Relaxed structures: Fm-3m Ir(111) on P63/mmc MoTe2(0001)

7 cells of Ir(111) on 4 of MoTe2(0001), with [3-1-2] along [11-20]; the film is strained by −1.1% and −1.1% in the plane and +0.7% along its normal. The learned potential PET-MAD placed the film on the substrate, for up to three pairs of terminations. DFT then relaxed up to 6 Å on each side of the interface, with the rest of the substrate held and the rest of the film rigid, and the same atoms of each slab alone.

The interface (Ir42Mo16Te32), relaxed in r2SCAN+rVV10:
90
Lattice="7.0916 0 0 -3.5458 6.1415 0 0 0 51.84" pbc="T T F"
Te 1.768 1.024 6.703
Te 5.314 1.024 6.703
Te -0.005 4.094 6.703
Te 3.541 4.094 6.703
Mo -0.007 2.048 8.493
Mo 3.539 2.048 8.493
Mo -1.78 5.119 8.493
Mo 1.766 5.119 8.493
Te 1.767 1.024 10.287
Te 5.313 1.024 10.287
Te -0.006 4.094 10.287
Te 3.54 4.094 10.287
Te 0 2.047 13.764
Te 3.546 2.047 13.764
Te -1.773 5.118 13.764
Te 1.773 5.118 13.764
Mo 1.773 1.024 15.56
Mo 5.319 1.024 15.56
Mo 0 4.094 15.56
Mo 3.546 4.094 15.56
Te 0 2.047 17.355
Te 3.546 2.047 17.355
Te -1.773 5.118 17.355
Te 1.773 5.118 17.355
Te 1.773 1.024 20.884
Te 5.319 1.024 20.884
Te 0 4.094 20.884
Te 3.546 4.094 20.884
Mo 0 2.047 22.679
Mo 3.546 2.047 22.679
Mo -1.773 5.118 22.679
Mo 1.773 5.118 22.679
Te 1.773 1.024 24.475
Te 5.319 1.024 24.475
Te 0 4.094 24.475
Te 3.546 4.094 24.475
Te -0.003 2.021 27.926
Te 3.572 1.998 27.963
Te -1.771 5.128 27.959
Te 1.732 5.081 27.957
Mo 3.539 4.073 29.698
Mo 5.387 0.992 29.761
Mo 1.739 1.055 29.762
Mo -0.042 4.01 29.755
Te 3.609 2.053 31.476
Te 1.752 5.017 31.498
Te -1.833 5.128 31.491
Te -0.005 2.022 31.691
Ir 4.018 2.507 34.022
Ir 2.008 4.304 34.035
Ir -2.521 5.155 34.032
Ir 6.07 0.776 34.134
Ir 1.496 1.649 34.135
Ir -0.52 3.386 34.125
Ir -0.014 6.032 34.132
Ir 2.014 0.192 36.303
Ir 4.548 1.058 36.302
Ir -0.016 1.939 36.323
Ir 2.509 2.838 36.274
Ir -2.052 3.678 36.271
Ir 0.485 4.569 36.3
Ir 3.046 5.447 36.277
Ir 0.496 0.479 38.516
Ir 3.029 1.363 38.512
Ir 5.558 2.235 38.513
Ir 0.997 3.114 38.512
Ir 3.533 3.989 38.501
Ir -1.033 4.87 38.511
Ir 1.508 5.74 38.514
Ir 6.064 0.768 40.748
Ir 1.505 1.645 40.748
Ir 4.038 2.523 40.748
Ir -0.521 3.4 40.748
Ir 2.012 4.277 40.748
Ir -2.547 5.155 40.748
Ir -0.015 6.032 40.748
Ir 2.014 0.184 42.959
Ir 4.547 1.062 42.959
Ir -0.012 1.939 42.959
Ir 2.521 2.816 42.959
Ir -2.038 3.694 42.959
Ir 0.494 4.571 42.959
Ir 3.027 5.448 42.959
Ir 0.494 0.475 45.14
Ir 3.027 1.353 45.14
Ir 5.56 2.23 45.14
Ir 1.001 3.107 45.14
Ir 3.534 3.985 45.14
Ir -1.025 4.862 45.14
Ir 1.507 5.739 45.14

The strained slab of Fm-3m Ir(111) alone (Ir42), relaxed in r2SCAN+rVV10:
42
Lattice="7.0916 0 0 -3.5458 6.1415 0 0 0 25.6" pbc="T T F"
Ir 6.065 0.766 7.286
Ir 1.506 1.643 7.286
Ir 4.039 2.521 7.286
Ir -0.52 3.398 7.286
Ir 2.013 4.276 7.286
Ir -2.546 5.153 7.286
Ir -0.014 6.03 7.286
Ir 2.01 0.182 9.467
Ir 4.543 1.059 9.467
Ir -0.016 1.937 9.467
Ir 2.517 2.814 9.467
Ir -2.042 3.692 9.467
Ir 0.491 4.569 9.467
Ir 3.023 5.446 9.467
Ir 0.496 0.476 11.684
Ir 3.029 1.354 11.684
Ir 5.561 2.231 11.684
Ir 1.003 3.109 11.684
Ir 3.535 3.986 11.684
Ir -1.024 4.863 11.684
Ir 1.509 5.741 11.684
Ir 6.062 0.768 13.922
Ir 1.503 1.645 13.922
Ir 4.035 2.522 13.922
Ir -0.524 3.4 13.922
Ir 2.009 4.277 13.922
Ir -2.55 5.154 13.922
Ir -0.017 6.032 13.922
Ir 2.012 0.184 16.133
Ir 4.545 1.061 16.133
Ir -0.014 1.938 16.133
Ir 2.518 2.816 16.133
Ir -2.041 3.693 16.133
Ir 0.492 4.571 16.133
Ir 3.025 5.448 16.133
Ir 0.492 0.475 18.314
Ir 3.025 1.352 18.314
Ir 5.557 2.229 18.314
Ir 0.998 3.107 18.314
Ir 3.531 3.984 18.314
Ir -1.028 4.862 18.314
Ir 1.505 5.739 18.314
